Relaxed structures from a DFT study of these cases:
- pentakis(dimethylamido)tantalum adsorbed on a full inhibitor layer of (dimethylamino)trimethylsilane (bound by SiMe3(NMe2) + H* → SiC3H9* + C2H7N; 2.8 per nm²) on amorphous SiO2 with 4.1 OH per nm²
- the reaction O-H* + Ta(NMe2)5 → O-Ta(NMe2)4* + HNMe2 (Ta(NMe2)5 = pentakis(dimethylamido)tantalum) at a full inhibitor layer of (dimethylamino)trimethylsilane (bound by SiMe3(NMe2) + H* → SiC3H9* + C2H7N; 2.8 per nm²) on amorphous SiO2 with 4.1 OH per nm²
- the reaction O-[C3H9Si]* + Ta(NMe2)5 → O-Ta(NMe2)4* + [C3H9Si]NMe2 (Ta(NMe2)5 = pentakis(dimethylamido)tantalum) at a full inhibitor layer of (dimethylamino)trimethylsilane (bound by SiMe3(NMe2) + H* → SiC3H9* + C2H7N; 2.8 per nm²) on amorphous SiO2 with 4.1 OH per nm²
- pentakis(dimethylamido)tantalum adsorbed on a full inhibitor layer of (dimethylamino)trimethylsilane (bound by SiMe3(NMe2) + H* → SiC3H9* + C2H7N; 2.8 per nm²), less one molecule per cell, on amorphous SiO2 with 4.1 OH per nm²
- the reaction O-H* + Ta(NMe2)5 → O-Ta(NMe2)4* + HNMe2 (Ta(NMe2)5 = pentakis(dimethylamido)tantalum) at a full inhibitor layer of (dimethylamino)trimethylsilane (bound by SiMe3(NMe2) + H* → SiC3H9* + C2H7N; 2.8 per nm²), less one molecule per cell, on amorphous SiO2 with 4.1 OH per nm²
- the reaction O-[C3H9Si]* + Ta(NMe2)5 → O-Ta(NMe2)4* + [C3H9Si]NMe2 (Ta(NMe2)5 = pentakis(dimethylamido)tantalum) at a full inhibitor layer of (dimethylamino)trimethylsilane (bound by SiMe3(NMe2) + H* → SiC3H9* + C2H7N; 2.8 per nm²), less one molecule per cell, on amorphous SiO2 with 4.1 OH per nm²

They can include metastable forms and reference structures, such as a clean host or a free molecule. Learned potentials proposed many of the starting structures, and made any amorphous part.

A slab (C22H74N5O60Si33Ta), relaxed in r2SCAN+rVV10 with the first 34 atoms held:
195
Lattice="12.0481 0 0 -0.1842 12.0409 0 0 0 32.5" pbc="T T F"
H 6.495 8.504 6
H 1.397 2.37 6.221
H 5.891 4.253 6.189
H 11.44 11.547 6.236
O 0.269 11.591 6.618
O 0.771 2.226 6.933
O 8.161 3.645 7.092
H 10.633 4.226 7.212
Si 6.606 3.958 7.436
Si 6.571 8.685 7.449
Si 0.771 0.764 7.654
O 7.192 10.182 7.744
H 2.94 4.14 7.884
Si 9.444 3.98 8.027
O 5.941 2.668 8.148
O 7.549 7.546 8.092
O 5.076 8.57 8.086
O 2.237 0.405 8.21
O 6.488 5.182 8.481
O 9.145 0.083 8.704
O 11.695 0.874 8.784
O 9.067 5.368 8.81
O 3.884 10.753 8.875
O 9.703 2.679 8.951
Si 7.654 6.183 8.968
Si 7.948 10.878 9.001
Si 3.326 0.06 9.347
Si 10.2 1.178 9.301
Si 4.285 9.267 9.312
O 8.806 9.659 9.647
O 2.968 8.441 9.835
O 6.863 11.426 10.101
O 5.329 9.28 10.562
O 2.308 11.819 10.685
Si 3.032 4.308 9.315
O 3.078 5.9 9.451
Si 5.35 2.504 9.643
O 4.469 1.156 9.654
O 4.373 3.728 10.003
O 1.782 3.627 10.083
O 7.394 6.354 10.606
Si 2.833 7.024 10.551
O 6.564 2.595 10.704
O 10.347 1.091 10.905
O 1.334 6.805 11.138
Si 9.135 9.45 11.243
O 11.717 3.31 11.489
O 9.08 3.21 11.604
Si 1.275 3.361 11.594
O 4.074 7.055 11.61
O 10.592 10.036 11.559
Si 7.099 11.51 11.698
O 8.977 7.942 11.784
Si 10.46 2.39 11.88
Si 7.665 2.47 11.866
Si 4.95 8.407 11.912
Si 1.901 0.329 12.077
O 7.953 0.887 12.069
O 1.91 1.962 12.137
Si 7.678 7 12.1
O 8.096 10.331 12.11
O 0.192 11.925 12.27
O 1.658 4.657 12.531
O 6.377 7.942 12.496
Si 1.084 6.193 12.622
O 5.796 11.353 12.636
Si 11.309 10.734 12.824
O 4.026 9.318 12.875
H 4.784 2.65 13.144
O 2.565 11.614 13.225
O 7.199 3.008 13.3
O 11.638 6.203 13.25
O 10.66 1.961 13.417
O 0.212 9.547 13.392
O 7.905 6.15 13.486
O 1.885 7.281 13.542
H 3.333 3.419 13.723
H 5.454 5.319 13.766
Si 3.311 10.348 13.901
O 10.261 11.427 13.883
C 4.152 2.771 14.023
H 3.741 1.801 14.293
H 6.879 8.401 14.319
Si 1.137 8.549 14.273
Si 5.826 11.503 14.266
Si 10.184 0.884 14.534
H 1.591 3.836 14.548
O 6.145 0.999 14.62
H 3.977 5.743 14.596
Si 7.257 2.151 14.683
C 5.002 5.401 14.759
Si 11.221 6.618 14.799
O 9.745 7.208 14.828
O 2.327 9.475 14.848
O 8.672 1.378 14.927
O 4.406 11.017 14.852
O 6.973 10.66 14.986
Si 8.191 6.763 15.089
H 0.349 2.771 15.178
O 7.153 8.011 15.156
H 5.538 6.172 15.302
O 0.151 7.828 15.313
Si 5.016 3.661 15.415
C 1.221 3.364 15.452
O 6.609 3.193 15.732
H 1.987 2.692 15.818
O 11.453 5.376 15.78
H 0.595 10.583 15.839
O 11.061 0.99 15.878
H 2.668 6.127 16.115
H 9.106 9.509 16.145
H 8.663 3.663 16.26
H 5.015 8.784 16.346
H 11.048 9.954 16.26
Si 0.673 4.691 16.609
O 8.123 6.161 16.59
Si 6.915 10.382 16.642
C -0.145 10.504 16.636
H 2.104 0.664 16.706
H 3.915 2.118 16.915
C 1.97 5.996 16.942
C 4.2 3.168 17.03
H 10.047 4.386 17.008
H 10.24 7.54 17.036
H 1.536 6.973 17.144
C 5.356 9.478 17.113
C 8.534 9.616 17.066
Si 11.773 0.2 17.156
H 7.801 0.647 17.236
C 9.266 3.657 17.168
H 5.845 6.872 17.208
H 6.041 0.511 17.298
H 9.718 2.666 17.283
H 3.306 3.718 17.311
H 4.504 5.716 17.254
H 4.555 10.192 17.31
H 0.322 9.922 17.432
H 8.376 8.624 17.481
C 6.792 12.029 17.508
C 1.434 0.825 17.554
H 2.541 5.712 17.826
H 11.828 7.223 17.759
H 9.113 10.199 17.779
H 1.512 1.86 17.871
H 4.903 3.194 17.861
C 5.197 6.292 17.855
C 10.802 7.534 17.96
H 5.537 8.91 18.02
H 6.242 4.597 18.1
H 6.976 2.531 18.17
H 11.693 3.077 18.202
C 0.138 4.043 18.272
N 8.486 4 18.338
H 10.856 8.57 18.325
H 1.804 0.197 18.372
H 9.653 0.142 18.478
H 4.614 6.965 18.475
H 6.843 11.872 18.592
C 10.704 0.35 18.679
H 11.486 4.731 18.747
N 6.018 5.397 18.69
Ta 8.319 5.956 18.813
C 7.765 2.866 18.854
H 1.013 3.934 18.92
N 10.193 6.675 18.948
H 8.429 2.006 19.003
H 10.768 1.339 19.138
H 10.866 11.664 19.421
H 4.268 4.513 19.517
N 7.529 7.707 19.666
H 9.407 8.713 19.661
H 7.316 3.097 19.818
C 5.245 4.886 19.837
H -0.008 6.406 19.932
H 5.948 9.082 19.91
H 5.457 7.398 20.045
H 8.019 9.724 20.041
C 11.018 6.752 20.143
H 9.833 3.663 20.233
C 8.454 8.722 20.171
H 5.788 4.085 20.327
C 6.259 8.088 20.257
H 11.111 7.794 20.483
H 5.089 5.678 20.566
N 8.475 5.212 20.697
H 10.608 6.164 20.956
C 9.297 4.071 21.084
H 8.634 8.595 21.251
H 6.335 8.182 21.353
H 8.695 3.277 21.548
H 7.225 6.555 21.735
H 10.03 4.378 21.843
C 7.96 5.786 21.927
H 7.491 5.006 22.545
H 8.766 6.221 22.537

A slab (C20H67N4O60Si33Ta), relaxed in r2SCAN+rVV10 with the first 34 atoms held:
185
Lattice="12.0481 0 0 -0.1842 12.0409 0 0 0 32.5" pbc="T T F"
H 6.495 8.504 6
H 1.397 2.37 6.221
H 5.891 4.253 6.189
H 11.44 11.547 6.236
O 0.269 11.591 6.618
O 0.771 2.226 6.933
O 8.161 3.645 7.092
H 10.633 4.226 7.212
Si 6.606 3.958 7.436
Si 6.571 8.685 7.449
Si 0.771 0.764 7.654
O 7.192 10.182 7.744
H 2.94 4.14 7.884
Si 9.444 3.98 8.027
O 5.941 2.668 8.148
O 7.549 7.546 8.092
O 5.076 8.57 8.086
O 2.237 0.405 8.21
O 6.488 5.182 8.481
O 9.145 0.083 8.704
O 11.695 0.874 8.784
O 9.067 5.368 8.81
O 3.884 10.753 8.875
O 9.703 2.679 8.951
Si 7.654 6.183 8.968
Si 7.948 10.878 9.001
Si 3.326 0.06 9.347
Si 10.2 1.178 9.301
Si 4.285 9.267 9.312
O 8.806 9.659 9.647
O 2.968 8.441 9.835
O 6.863 11.426 10.101
O 5.329 9.28 10.562
O 2.308 11.819 10.685
Si 3.033 4.306 9.316
O 3.095 5.901 9.437
Si 5.355 2.505 9.648
O 4.473 1.154 9.656
O 4.375 3.726 10.001
O 1.788 3.633 10.102
Si 2.853 7.017 10.546
O 7.383 6.361 10.592
O 6.565 2.612 10.714
O 10.355 1.094 10.906
O 1.368 6.765 11.154
Si 9.154 9.453 11.234
O 11.75 3.29 11.544
O 10.618 10.027 11.537
O 9.09 3.207 11.616
Si 1.313 3.349 11.623
O 4.091 7.054 11.606
Si 7.105 11.503 11.704
O 8.98 7.946 11.77
Si 10.469 2.383 11.896
Si 7.666 2.479 11.88
Si 4.954 8.413 11.916
Si 1.916 0.324 12.084
O 7.937 0.891 12.065
Si 7.666 7.02 12.067
O 8.128 10.342 12.111
O 1.957 1.954 12.161
O 0.207 11.916 12.287
O 6.385 7.96 12.488
O 1.737 4.624 12.568
Si 1.164 6.157 12.646
O 5.835 11.3 12.679
Si 11.325 10.713 12.816
O 4.018 9.313 12.879
O 2.586 11.616 13.224
O 7.214 3.008 13.324
O 11.733 6.109 13.295
O 10.633 1.936 13.433
H 4.808 3.152 13.385
O 7.9 6.141 13.43
O 0.21 9.512 13.387
O 1.931 7.287 13.545
Si 3.309 10.344 13.906
O 10.26 11.389 13.867
H 3.374 3.813 14.124
C 4.193 3.115 14.286
Si 1.152 8.537 14.277
H 7.353 8.745 14.336
Si 5.813 11.505 14.305
H 3.779 2.113 14.379
Si 10.155 0.837 14.525
O 6.077 1.023 14.581
H 5.758 5.689 14.567
Si 7.244 2.119 14.688
H 1.406 3.64 14.684
Si 11.315 6.551 14.826
O 9.836 7.104 14.762
O 8.626 1.275 14.905
O 2.315 9.489 14.855
O 4.389 11.01 14.872
Si 8.264 6.767 14.97
O 7.45 8.156 15.089
O 6.915 10.684 15.125
O 0.199 7.796 15.333
H 4.221 5.95 15.356
C 5.22 5.545 15.51
H 0.409 2.604 15.683
C 1.249 3.297 15.705
H 4.961 8.569 15.694
O 6.72 3.121 15.824
Si 5.148 3.715 15.772
H 0.517 10.582 15.819
O 11.02 0.946 15.877
O 11.533 5.362 15.872
H 2.135 2.757 16.021
H 2.413 6.469 15.969
H 8.946 3.396 16.158
H 10.978 9.91 16.188
H 5.719 6.131 16.274
O 8.118 6.081 16.424
C 11.82 10.457 16.605
Si 0.767 4.749 16.736
C 5.228 8.868 16.706
Si 6.561 10.172 16.698
H 8.988 10.069 16.84
C 2.07 6.065 16.92
H 2.004 0.677 16.951
H 10.075 4.388 17.027
H 10.219 7.418 16.977
C 9.371 3.573 17.147
Si 11.646 0.129 17.182
H 4.165 2.018 17.233
H 5.6 7.974 17.199
H 4.322 9.219 17.205
H 4.926 11.973 17.275
H 9.921 2.677 17.448
C 4.397 3.079 17.365
H 2.939 5.656 17.434
H 0.238 9.844 17.378
H 6.776 0.466 17.526
H 1.694 6.901 17.513
H 8.278 8.621 17.529
C 8.178 9.701 17.47
C 5.912 11.661 17.623
C 1.248 0.793 17.732
H 3.476 3.579 17.661
H 7.181 2.201 17.989
C 10.564 7.574 17.991
H 1.248 1.83 18.061
N 8.369 3.91 18.129
H 11.588 7.191 18.087
H 5.103 3.144 18.193
H 10.601 8.653 18.164
H 9.417 0.186 18.292
H 5.09 5.252 18.427
H 11.716 3.392 18.549
C 0.248 4.31 18.478
Ta 8.081 5.822 18.515
H 4.365 6.856 18.523
H 8.303 10.119 18.47
H 1.564 0.176 18.581
C 10.457 0.233 18.614
C 7.734 2.77 18.737
H 5.832 11.43 18.69
H 11.699 5.113 18.918
N 9.666 6.962 18.948
C 5.09 6.182 18.992
N 6.408 6.78 18.998
H 1.145 4.192 19.094
H 10.596 1.155 19.183
H 8.469 2.099 19.2
H 5.825 8.797 19.221
H 10.449 11.437 19.297
H 7.031 3.089 19.508
C 6.418 8.032 19.737
H 7.433 8.407 19.856
H 4.73 5.966 20.008
H 9.876 4.108 20.145
C 10.069 7.393 20.278
H 10.077 8.492 20.323
N 8.082 5.178 20.453
H 11.092 7.059 20.509
H 5.98 7.906 20.737
C 9.171 4.343 20.94
H 9.396 7.02 21.043
H 6.314 5.979 21.261
H 8.793 3.403 21.365
C 7.206 5.449 21.57
H 9.721 4.854 21.743
H 6.896 4.511 22.055
H 7.706 6.048 22.349

A slab (C19H66N5O60Si32Ta), relaxed in r2SCAN+rVV10 with the first 34 atoms held:
183
Lattice="12.0481 0 0 -0.1842 12.0409 0 0 0 30" pbc="T T F"
H 6.495 8.504 6
H 1.397 2.37 6.221
H 5.891 4.253 6.189
H 11.44 11.547 6.236
O 0.269 11.591 6.618
O 0.771 2.226 6.933
O 8.161 3.645 7.092
H 10.633 4.226 7.212
Si 6.606 3.958 7.436
Si 6.571 8.685 7.449
Si 0.771 0.764 7.654
O 7.192 10.182 7.744
H 2.94 4.14 7.884
Si 9.444 3.98 8.027
O 5.941 2.668 8.148
O 7.549 7.546 8.092
O 5.076 8.57 8.086
O 2.237 0.405 8.21
O 6.488 5.182 8.481
O 9.145 0.083 8.704
O 11.695 0.874 8.784
O 9.067 5.368 8.81
O 3.884 10.753 8.875
O 9.703 2.679 8.951
Si 7.654 6.183 8.968
Si 7.948 10.878 9.001
Si 3.326 0.06 9.346
Si 10.2 1.178 9.301
Si 4.285 9.267 9.312
O 8.806 9.659 9.647
O 2.968 8.441 9.835
O 6.863 11.426 10.101
O 5.329 9.28 10.562
O 2.308 11.819 10.685
Si 3.011 4.305 9.327
O 3.034 5.901 9.456
O 4.47 1.162 9.661
Si 5.354 2.517 9.655
O 4.372 3.742 9.989
O 1.795 3.619 10.149
O 7.293 6.452 10.518
Si 2.858 7.022 10.574
O 6.541 2.644 10.754
O 10.337 1.099 10.907
Si 9.218 9.479 11.21
O 1.412 6.782 11.269
O 11.737 3.279 11.547
O 10.699 10.016 11.497
O 4.139 7.039 11.586
O 9.041 3.188 11.736
Si 1.304 3.329 11.668
O 9.009 7.963 11.706
Si 7.118 11.473 11.719
Si 10.451 2.378 11.91
Si 7.669 7.083 11.946
Si 4.969 8.409 11.92
Si 7.6 2.466 11.958
Si 2.003 0.297 12.132
O 7.892 0.882 12.064
O 8.216 10.375 12.09
O 1.972 1.932 12.196
O 0.321 11.83 12.379
O 6.41 7.974 12.528
O 1.707 4.586 12.645
Si 1.178 6.134 12.745
Si 11.384 10.641 12.825
O 5.929 11.193 12.788
O 3.982 9.259 12.873
O 7.97 5.964 13.062
O 11.72 6.142 13.345
O 2.758 11.635 13.258
O 10.694 1.884 13.417
O 7.072 2.879 13.433
O 0.177 9.39 13.416
O 1.942 7.222 13.698
O 10.309 11.322 13.847
Si 3.358 10.291 13.957
Si 1.13 8.487 14.368
Si 5.943 11.311 14.434
Si 10.21 0.77 14.484
H 4.381 3.352 14.49
Si 8.324 6.187 14.639
H 5.251 4.878 14.666
O 9.694 7.057 14.72
O 6.086 0.843 14.787
O 8.66 1.142 14.801
H 1.768 1.863 14.824
Si 7.259 1.946 14.763
H 6.637 7.62 14.847
Si 11.222 6.558 14.863
O 2.264 9.517 14.879
O 4.534 10.719 14.959
H 0.768 3.286 15.177
C 4.629 4.15 15.195
O 7.142 10.539 15.165
O 8.685 4.823 15.42
O 7.092 6.949 15.369
O 0.126 7.769 15.422
H 3.696 4.648 15.463
C 1.329 2.462 15.625
H 8.011 4.181 15.73
O 11.003 0.893 15.857
H 10.512 4.818 15.948
O 11.345 5.314 15.887
O 7.023 2.9 16.051
H 2.154 2.898 16.19
H 10.03 10.174 16.234
H 9.309 8.581 16.459
H 1.332 11.355 16.498
H 2.671 7.402 16.587
Si 0.253 1.431 16.733
Si 5.545 3.472 16.671
H 4.394 1.264 16.802
C 9.306 9.606 16.822
Si 7.619 10.366 16.773
H 4.232 6.649 16.948
H 1.499 5.384 17.09
H 6.268 8.321 17.217
H 8.689 0.601 17.322
C 0.972 11.967 17.329
C 3.387 7.192 17.393
H 6.934 0.539 17.524
C 4.641 2.068 17.498
H 2.987 4.532 17.536
H 6.501 5.617 17.48
C 6.348 9.322 17.641
H 5.365 9.797 17.596
C 7.674 12.014 17.644
H 3.76 8.139 17.777
H 2.025 0.203 17.931
H 3.708 2.435 17.934
H 11.221 3.371 17.855
C 6.025 4.743 17.93
C 2.193 5.186 17.917
H 9.655 9.6 17.86
H 0.326 11.338 17.947
C 11.635 2.41 18.169
H 5.23 1.65 18.317
N 2.752 6.418 18.443
H 5.151 5.089 18.489
H 6.723 4.306 18.65
H 10.851 1.852 18.687
H 1.651 4.642 18.69
H 6.614 9.217 18.697
H 1.835 9.416 18.685
H 7.796 11.819 18.714
H 11.168 7.817 18.809
H 3.298 10.411 18.785
H 0.377 2.617 18.895
H -0.091 6.251 19.028
C 2.518 9.91 19.379
C 11.582 7.127 19.56
H 5.38 7.238 19.757
H 1.958 10.701 19.899
H 10.747 6.797 20.197
Ta 2.467 7.026 20.304
N 0.584 7.773 20.324
N 3.11 8.964 20.304
H 11.595 9.604 20.452
H 3.382 4.232 20.658
H 4.797 10.167 20.721
H 1.874 3.302 20.801
H 6.1 6.017 20.821
C 5.465 6.915 20.796
C 0.057 8.87 21.097
C 2.457 4.133 21.229
N 1.685 5.363 21.195
C 3.956 9.677 21.236
H 6.003 7.704 21.345
N 4.161 6.637 21.363
H 11.889 4.407 21.579
H 0.856 9.383 21.634
H 3.396 10.474 21.749
H 11.361 8.532 21.836
C 0.485 5.2 21.988
H -0.083 6.127 22.02
H 4.355 9.005 21.991
H 2.722 3.838 22.255
C 4.273 6.261 22.752
H 4.923 5.382 22.879
H 0.726 4.908 23.022
H 3.292 6.024 23.166
H 4.713 7.066 23.362

A slab (C19H66N5O60Si32Ta), relaxed in r2SCAN+rVV10 with the first 34 atoms held:
183
Lattice="12.0481 0 0 -0.1842 12.0409 0 0 0 30" pbc="T T F"
H 6.495 8.504 6
H 1.397 2.37 6.221
H 5.891 4.253 6.189
H 11.44 11.547 6.236
O 0.269 11.591 6.618
O 0.771 2.226 6.933
O 8.161 3.645 7.092
H 10.633 4.226 7.212
Si 6.606 3.958 7.436
Si 6.571 8.685 7.449
Si 0.771 0.764 7.654
O 7.192 10.182 7.744
H 2.94 4.14 7.884
Si 9.444 3.98 8.027
O 5.941 2.668 8.148
O 7.549 7.546 8.092
O 5.076 8.57 8.086
O 2.237 0.405 8.21
O 6.488 5.182 8.481
O 9.145 0.083 8.704
O 11.695 0.874 8.784
O 9.067 5.368 8.81
O 3.884 10.753 8.875
O 9.703 2.679 8.951
Si 7.654 6.183 8.968
Si 7.948 10.878 9.001
Si 3.326 0.06 9.346
Si 10.2 1.178 9.301
Si 4.285 9.267 9.312
O 8.806 9.659 9.647
O 2.968 8.441 9.835
O 6.863 11.426 10.101
O 5.329 9.28 10.562
O 2.308 11.819 10.685
Si 3.013 4.303 9.328
O 3.036 5.899 9.455
O 4.471 1.162 9.661
Si 5.356 2.516 9.656
O 4.374 3.742 9.99
O 1.798 3.616 10.151
O 7.289 6.453 10.515
Si 2.858 7.02 10.572
O 6.543 2.64 10.758
O 10.337 1.099 10.907
Si 9.209 9.479 11.213
O 1.413 6.779 11.267
O 10.69 10.015 11.501
O 11.739 3.274 11.553
O 4.138 7.038 11.585
O 9.043 3.187 11.743
Si 1.306 3.326 11.67
O 9.006 7.961 11.705
Si 7.113 11.478 11.718
Si 10.452 2.373 11.916
Si 7.669 7.077 11.943
Si 4.971 8.406 11.919
Si 7.602 2.465 11.964
Si 1.995 0.295 12.13
O 7.899 0.881 12.07
O 8.2 10.368 12.092
O 1.974 1.93 12.203
O 0.308 11.839 12.366
O 6.409 7.963 12.531
O 1.711 4.582 12.647
Si 1.18 6.128 12.742
Si 11.38 10.645 12.822
O 5.909 11.22 12.775
O 3.989 9.256 12.876
O 7.979 5.946 13.045
O 11.721 6.134 13.338
O 2.737 11.622 13.258
O 10.694 1.88 13.424
O 7.073 2.88 13.439
O 0.194 9.404 13.406
O 1.94 7.217 13.698
O 10.304 11.32 13.847
Si 3.354 10.286 13.956
Si 1.131 8.487 14.36
Si 5.927 11.329 14.42
Si 10.211 0.766 14.493
H 4.286 3.408 14.632
Si 8.338 6.156 14.622
H 5.191 4.923 14.745
O 9.697 7.038 14.713
O 6.083 0.856 14.798
O 8.664 1.151 14.821
Si 7.261 1.954 14.774
H 6.619 7.547 14.814
H 1.84 1.821 14.918
Si 11.229 6.551 14.857
O 2.274 9.5 14.884
O 4.522 10.74 14.954
O 7.13 10.543 15.127
H 0.838 3.227 15.321
C 4.6 4.202 15.316
O 7.097 6.905 15.349
O 8.717 4.793 15.395
O 0.116 7.777 15.407
C 1.386 2.38 15.741
H 8.042 4.161 15.724
H 3.698 4.713 15.658
O 11.018 0.87 15.861
H 10.563 4.797 15.949
O 11.382 5.315 15.887
O 7.032 2.914 16.06
H 2.202 2.786 16.343
H 9.986 10.214 16.273
H 9.295 8.594 16.369
H 1.344 11.235 16.439
Si 5.595 3.522 16.735
Si 7.563 10.328 16.739
Si 0.278 1.307 16.777
H 2.187 7.21 16.791
C 9.257 9.593 16.798
H 4.459 1.32 16.943
H 6.216 8.262 17.103
H 8.604 0.556 17.344
H 3.866 6.933 17.293
C 0.962 11.789 17.3
H 6.655 5.65 17.431
H 6.846 0.478 17.511
C 6.27 9.257 17.543
H 5.284 9.722 17.466
C 4.717 2.138 17.62
H 1.345 5.066 17.559
C 2.88 7.277 17.639
C 7.587 11.959 17.643
H 9.571 9.527 17.843
H 3.041 4.661 17.881
C 6.145 4.827 17.934
H 2.966 8.325 17.924
H 0.295 11.122 17.853
H 1.815 12.017 17.945
H 11.221 3.184 17.969
H 3.792 2.506 18.071
C 11.673 2.23 18.254
C 2.137 5.104 18.32
H 5.331 1.738 18.43
H 5.289 5.25 18.468
H 0.191 8.205 18.467
H 6.497 9.137 18.606
H 6.821 4.404 18.682
N 2.396 6.467 18.743
H 7.689 11.754 18.714
H 10.92 1.641 18.783
H 10.632 7.625 18.926
H 0.428 2.45 18.962
H 1.838 4.482 19.165
C 11.511 8.185 19.28
H 3.484 10.4 19.277
H 11.182 9.223 19.459
H 4.297 8.934 19.858
C 3.595 9.72 20.135
H 1.32 11.007 20.213
H 11.93 5.011 20.35
N 0.011 7.577 20.473
N 2.304 9.162 20.502
Ta 1.997 7.147 20.555
H 4.152 5.156 20.664
H 5.606 6.111 21.014
C 1.443 10.225 20.976
H 4.043 10.306 20.952
H 0.603 3.656 21.246
H 0.461 9.839 21.239
C 0.297 4.711 21.313
H 10.199 6.957 21.252
C 4.601 5.851 21.378
N 3.782 7.036 21.533
C 11.082 7.553 21.532
N 1.435 5.538 21.679
H 10.713 8.564 21.772
H 1.869 10.717 21.865
H 11.539 4.759 22.061
H 4.73 5.309 22.328
H 5.338 8.239 22.3
H 11.509 7.127 22.441
C 4.323 7.897 22.557
H 3.69 8.774 22.695
H 2.243 4.086 22.984
C 1.907 5.134 22.988
H 2.731 5.762 23.314
H 4.403 7.38 23.527
H 1.104 5.203 23.738

A slab (C19H66N5O60Si32Ta), relaxed in r2SCAN+rVV10 with the first 34 atoms held:
183
Lattice="12.0481 0 0 -0.1842 12.0409 0 0 0 30" pbc="T T F"
H 6.495 8.504 6
H 1.397 2.37 6.221
H 5.891 4.253 6.189
H 11.44 11.547 6.236
O 0.269 11.591 6.618
O 0.771 2.226 6.933
O 8.161 3.645 7.092
H 10.633 4.226 7.212
Si 6.606 3.958 7.436
Si 6.571 8.685 7.449
Si 0.771 0.764 7.654
O 7.192 10.182 7.744
H 2.94 4.14 7.884
Si 9.444 3.98 8.027
O 5.941 2.668 8.148
O 7.549 7.546 8.092
O 5.076 8.57 8.086
O 2.237 0.405 8.21
O 6.488 5.182 8.481
O 9.145 0.083 8.704
O 11.695 0.874 8.784
O 9.067 5.368 8.81
O 3.884 10.753 8.875
O 9.703 2.679 8.951
Si 7.654 6.183 8.968
Si 7.948 10.878 9.001
Si 3.326 0.06 9.346
Si 10.2 1.178 9.301
Si 4.285 9.267 9.312
O 8.806 9.659 9.647
O 2.968 8.441 9.835
O 6.863 11.426 10.101
O 5.329 9.28 10.562
O 2.308 11.819 10.685
Si 3.015 4.303 9.329
O 3.036 5.899 9.461
O 4.471 1.161 9.662
Si 5.358 2.515 9.658
O 4.377 3.742 9.99
O 1.799 3.616 10.152
O 7.291 6.453 10.516
Si 2.858 7.022 10.576
O 6.541 2.633 10.767
O 10.338 1.095 10.906
Si 9.217 9.472 11.206
O 1.413 6.789 11.275
O 10.702 10.009 11.466
O 11.739 3.275 11.552
O 4.137 7.042 11.59
O 9.045 3.18 11.742
Si 1.306 3.33 11.671
O 9.012 7.956 11.705
Si 7.12 11.468 11.719
Si 10.455 2.368 11.914
Si 7.671 7.078 11.945
Si 4.972 8.41 11.922
Si 7.606 2.456 11.97
Si 2.001 0.303 12.13
O 7.903 0.872 12.076
O 8.212 10.362 12.087
O 1.977 1.938 12.209
O 0.313 11.844 12.359
O 6.413 7.968 12.53
O 1.707 4.588 12.648
Si 1.177 6.135 12.747
Si 11.391 10.637 12.789
O 5.928 11.196 12.787
O 3.989 9.262 12.878
O 7.971 5.949 13.051
O 11.715 6.15 13.336
O 2.752 11.638 13.256
O 10.699 1.866 13.42
O 0.217 9.398 13.353
O 7.096 2.865 13.452
O 1.941 7.218 13.707
O 10.292 11.291 13.803
Si 3.357 10.299 13.955
Si 1.135 8.502 14.344
Si 5.947 11.304 14.433
Si 10.236 0.729 14.475
H 4.32 3.424 14.58
Si 8.33 6.163 14.628
H 5.2 4.948 14.75
O 9.685 7.053 14.711
O 6.123 0.832 14.804
O 8.703 1.142 14.848
Si 7.292 1.937 14.786
H 6.621 7.566 14.837
Si 11.22 6.58 14.852
O 2.264 9.525 14.877
O 4.528 10.738 14.96
H 0.722 3.209 15.072
O 7.131 10.502 15.157
H 1.947 1.954 15.331
C 4.616 4.2 15.292
O 8.715 4.804 15.405
O 7.089 6.908 15.361
O 0.093 7.823 15.383
H 3.7 4.685 15.641
H 8.038 4.171 15.728
O 11.117 0.754 15.801
C 1.229 2.611 15.832
O 11.407 5.373 15.906
H 10.608 4.838 16.018
O 7.044 2.9 16.068
H 9.987 10.19 16.325
H 9.3 8.569 16.434
H 1.791 3.308 16.459
Si 5.584 3.49 16.713
H 1.96 6.561 16.682
H 4.501 1.258 16.845
Si 0.011 1.636 16.843
Si 7.559 10.305 16.776
C 9.257 9.572 16.854
H 3.6 7.133 17.071
H 10.103 3.111 17.191
H 6.216 8.237 17.17
H 8.584 0.548 17.348
H 1.349 11.797 17.332
H 6.83 0.457 17.543
C 4.656 2.098 17.525
H 6.573 5.628 17.483
C 2.69 6.681 17.492
H 0.969 8.873 17.5
H 5.285 9.701 17.536
C 6.274 9.238 17.599
H 2.687 9.298 17.636
C 7.578 11.945 17.663
H 3.671 2.459 17.831
C 10.917 2.74 17.822
C 0.868 0.39 17.925
H 2.945 5.683 17.853
H 9.571 9.516 17.901
C 6.091 4.769 17.956
H 11.439 3.606 18.236
C 1.839 8.844 18.167
H 5.162 1.734 18.422
H 11.707 6.478 18.431
H -0.046 11.78 18.416
H 5.219 5.142 18.5
H 10.45 2.196 18.648
N 2.158 7.487 18.57
H 1.468 0.866 18.704
H 6.782 4.345 18.689
H 6.519 9.128 18.659
H 7.7 11.749 18.733
H 10.296 7.361 19.042
H 1.62 9.465 19.035
H 1.853 3.249 19.106
C 11.075 6.63 19.307
H 3.263 4.273 19.459
H 10.561 5.678 19.518
H 4.462 8.032 19.767
C 2.376 3.814 19.894
H 5.714 6.828 20.124
Ta 1.833 6.821 20.391
N 11.85 7.089 20.447
N 1.494 4.815 20.459
C 4.816 7.326 20.519
H 2.713 3.077 20.639
H 11.952 3.425 20.56
N 3.783 6.356 20.844
H 0.428 9.504 20.851
C 0.429 4.156 21.192
H 5.103 4.756 21.26
H 10.3 8.224 21.333
H 5.132 7.901 21.403
H 11.752 4.878 21.558
C 10.969 7.377 21.555
H 1.768 10.421 21.573
C 4.317 5.358 21.743
N 1.931 8.33 21.744
C 1.124 9.537 21.688
H 10.313 6.522 21.785
H 0.824 3.598 22.055
H 3.532 4.687 22.09
H 11.538 7.615 22.453
H 4.784 5.818 22.628
H 0.54 9.685 22.608
H 3.373 7.475 23.015
C 2.733 8.352 22.953
H 3.367 9.249 22.991
H 2.098 8.376 23.851
